Relaxed structures: Fm-3m NaCl(100) on Fm-3m Na2S(111)

6 cells of NaCl(100) on 5 of Na2S(111), with [01-1] along [1-21]; the film is strained by +1.0% and −2.8% in the plane and +0.6% along its normal. The learned potential PET-MAD placed the film on the substrate, for up to three pairs of terminations. DFT then relaxed up to 6 Å on each side of the interface, with the rest of the substrate held and the rest of the film rigid, and the same atoms of each slab alone.

The interface (42 Cl, 92 Na and 25 S atoms), relaxed in r2SCAN+rVV10:
159
Lattice="0 7.9313 0 -11.4478 -3.9656 0 0 0 50.4" pbc="T T F"
Na -9.153 -2.644 7.187
Na -11.443 1.322 7.187
Na -6.863 1.322 7.187
Na -2.284 1.322 7.187
Na -4.574 5.288 7.187
S -11.44 -1.32 8.04
S -6.861 -1.32 8.04
S -9.15 2.645 8.04
S -4.571 2.645 8.04
S -2.282 6.611 8.04
Na -11.437 -3.96 9.017
Na -9.147 0.006 9.017
Na -4.568 0.006 9.017
Na -6.858 3.972 9.017
Na -2.278 3.972 9.017
Na -6.875 -1.325 10.87
Na -9.164 2.64 10.87
Na -4.585 2.64 10.87
Na -0.006 2.64 10.87
Na -2.296 6.606 10.87
S -9.158 0 11.801
S -4.579 0 11.801
S 0 0 11.801
S -6.869 3.966 11.801
S -2.29 3.966 11.801
Na -9.158 -2.644 12.736
Na -6.869 1.322 12.736
Na -2.29 1.322 12.736
Na -4.579 5.287 12.736
Na 0 5.287 12.736
Na -9.158 0 14.605
Na -4.579 0 14.605
Na 0 0 14.605
Na -6.869 3.966 14.605
Na -2.29 3.966 14.605
S -9.158 -2.644 15.54
S -6.869 1.322 15.54
S -2.29 1.322 15.54
S -4.579 5.287 15.54
S 0 5.287 15.54
Na -6.869 -1.322 16.475
Na -9.158 2.644 16.475
Na -4.579 2.644 16.475
Na 0 2.644 16.475
Na -2.29 6.609 16.475
Na -9.158 -2.644 18.344
Na -6.869 1.322 18.344
Na -2.29 1.322 18.344
Na -4.579 5.287 18.344
Na 0 5.287 18.344
S -11.437 -1.324 19.273
S -6.86 -1.318 19.276
S -9.17 2.643 19.275
S -4.583 2.642 19.269
S -2.293 6.616 19.275
Na -9.139 0 20.227
Na -4.574 0.003 20.238
Na -0.016 0 20.234
Na -6.884 3.968 20.212
Na -2.284 3.97 20.202
Na -11.443 -1.299 22.067
Na -6.852 -1.325 22.094
Na -9.171 2.651 22.079
Na -4.582 2.686 22.058
Na -2.301 6.602 22.101
S -9.104 0.005 23.043
S -6.91 3.976 23
S -2.274 3.976 22.977
S -4.566 0.008 23.078
S -0.046 0.005 23.065
Na -9.224 -2.603 23.841
Na -6.817 1.387 23.82
Na -2.314 1.397 23.813
Na -11.395 1.351 23.875
Na -4.599 5.317 23.929
Na -4.421 -0.234 26.21
Na -0.549 7.678 26.229
Na -8.297 -0.272 26.299
Cl -10.091 -2.274 26.438
Cl -10.194 1.702 26.409
Na -8.148 3.671 26.442
Cl -6.258 5.677 26.382
Cl -2.533 5.683 26.376
Cl -6.341 1.682 26.472
Cl -2.492 1.68 26.487
Na -0.655 3.652 26.541
Na -4.389 3.629 26.606
Na -10.126 -2.272 29.237
Cl -8.245 -0.279 29.183
Cl -4.415 -0.271 29.193
Na -10.14 1.712 29.218
Cl -8.207 3.685 29.209
Cl -0.608 3.683 29.241
Na -6.313 5.697 29.201
Na -2.504 5.707 29.195
Cl -0.579 7.656 29.185
Na -6.327 1.676 29.26
Na -2.498 1.668 29.271
Cl -4.406 3.681 29.266
Cl -10.134 -2.262 32.019
Na -8.226 -0.279 32.019
Na -4.41 -0.279 32.019
Cl -10.134 1.704 32.019
Cl -6.318 1.704 32.019
Cl -2.502 1.704 32.019
Na -8.226 3.687 32.019
Na -4.41 3.687 32.019
Na -0.594 3.687 32.019
Cl -6.318 5.67 32.019
Cl -2.502 5.67 32.019
Na -0.594 7.652 32.019
Na -10.134 -2.262 34.811
Cl -8.226 -0.279 34.811
Cl -4.41 -0.279 34.811
Na -10.134 1.704 34.811
Na -6.318 1.704 34.811
Na -2.502 1.704 34.811
Cl -8.226 3.687 34.811
Cl -4.41 3.687 34.811
Cl -0.594 3.687 34.811
Na -6.318 5.67 34.811
Na -2.502 5.67 34.811
Cl -0.594 7.652 34.811
Cl -10.134 -2.262 37.602
Na -8.226 -0.279 37.602
Na -4.41 -0.279 37.602
Cl -10.134 1.704 37.602
Cl -6.318 1.704 37.602
Cl -2.502 1.704 37.602
Na -8.226 3.687 37.602
Na -4.41 3.687 37.602
Na -0.594 3.687 37.602
Cl -6.318 5.67 37.602
Cl -2.502 5.67 37.602
Na -0.594 7.652 37.602
Na -10.123 -2.258 40.41
Cl -8.222 -0.28 40.379
Cl -4.406 -0.28 40.379
Na -10.123 1.708 40.41
Na -6.307 1.708 40.41
Na -2.491 1.708 40.41
Cl -8.222 3.686 40.379
Cl -4.406 3.686 40.379
Cl -0.59 3.686 40.379
Na -6.307 5.674 40.41
Na -2.491 5.674 40.41
Cl -0.59 7.652 40.379
Na -8.222 -0.281 43.127
Na -4.406 -0.281 43.127
Na -8.222 3.685 43.127
Na -4.406 3.685 43.127
Na -0.591 3.685 43.127
Na -0.591 7.651 43.127
Cl -10.131 -2.265 43.236
Cl -10.131 1.701 43.236
Cl -6.315 1.701 43.236
Cl -2.499 1.701 43.236
Cl -6.315 5.666 43.236
Cl -2.499 5.666 43.236

The strained slab of Fm-3m NaCl(100) alone (42 Cl and 42 Na atoms), relaxed in r2SCAN+rVV10:
84
Lattice="0 7.9313 0 -11.4478 -3.9656 0 0 0 30.24" pbc="T T F"
Cl -10.131 -2.257 6.7
Cl -10.131 1.709 6.699
Cl -6.316 1.709 6.698
Cl -2.498 1.708 6.701
Cl -6.315 5.674 6.699
Cl -2.5 5.674 6.698
Na -8.226 -0.274 6.809
Na -4.407 -0.272 6.81
Na -8.225 3.693 6.81
Na -4.408 3.691 6.811
Na -0.591 3.69 6.809
Na -0.59 7.657 6.809
Na -10.128 -2.256 9.512
Cl -8.22 -0.274 9.549
Cl -4.404 -0.271 9.548
Na -10.126 1.71 9.511
Na -6.312 1.71 9.511
Na -2.493 1.71 9.515
Cl -8.219 3.692 9.549
Cl -0.588 3.693 9.548
Na -6.311 5.675 9.514
Na -2.497 5.675 9.511
Cl -4.404 3.694 9.55
Cl -0.587 7.657 9.55
Cl -10.135 -2.253 12.325
Na -8.227 -0.27 12.325
Na -4.411 -0.27 12.325
Cl -10.135 1.712 12.325
Cl -6.319 1.712 12.325
Cl -2.503 1.712 12.325
Na -8.227 3.695 12.325
Na -4.411 3.695 12.325
Na -0.595 3.695 12.325
Cl -6.319 5.678 12.325
Cl -2.503 5.678 12.325
Na -0.595 7.661 12.325
Na -10.135 -2.253 15.117
Cl -8.227 -0.27 15.117
Cl -4.411 -0.27 15.117
Na -10.135 1.712 15.117
Na -6.319 1.712 15.117
Na -2.503 1.712 15.117
Cl -8.227 3.695 15.117
Cl -4.411 3.695 15.117
Cl -0.595 3.695 15.117
Na -6.319 5.678 15.117
Na -2.503 5.678 15.117
Cl -0.595 7.661 15.117
Cl -10.135 -2.253 17.908
Na -8.227 -0.27 17.908
Na -4.411 -0.27 17.908
Cl -10.135 1.712 17.908
Cl -6.319 1.712 17.908
Cl -2.503 1.712 17.908
Na -8.227 3.695 17.908
Na -4.411 3.695 17.908
Na -0.595 3.695 17.908
Cl -6.319 5.678 17.908
Cl -2.503 5.678 17.908
Na -0.595 7.661 17.908
Na -10.124 -2.249 20.716
Cl -8.223 -0.271 20.685
Cl -4.407 -0.271 20.685
Na -10.124 1.716 20.716
Na -6.308 1.716 20.716
Na -2.492 1.716 20.716
Cl -8.223 3.694 20.685
Cl -4.407 3.695 20.685
Cl -0.591 3.694 20.685
Na -6.308 5.682 20.716
Na -2.492 5.682 20.716
Cl -0.591 7.66 20.685
Na -8.223 -0.272 23.433
Na -4.407 -0.272 23.433
Na -8.223 3.693 23.433
Na -4.407 3.693 23.433
Na -0.591 3.693 23.433
Na -0.591 7.659 23.433
Cl -10.131 -2.256 23.542
Cl -10.131 1.709 23.542
Cl -6.315 1.709 23.542
Cl -2.499 1.709 23.542
Cl -6.315 5.675 23.542
Cl -2.499 5.675 23.542
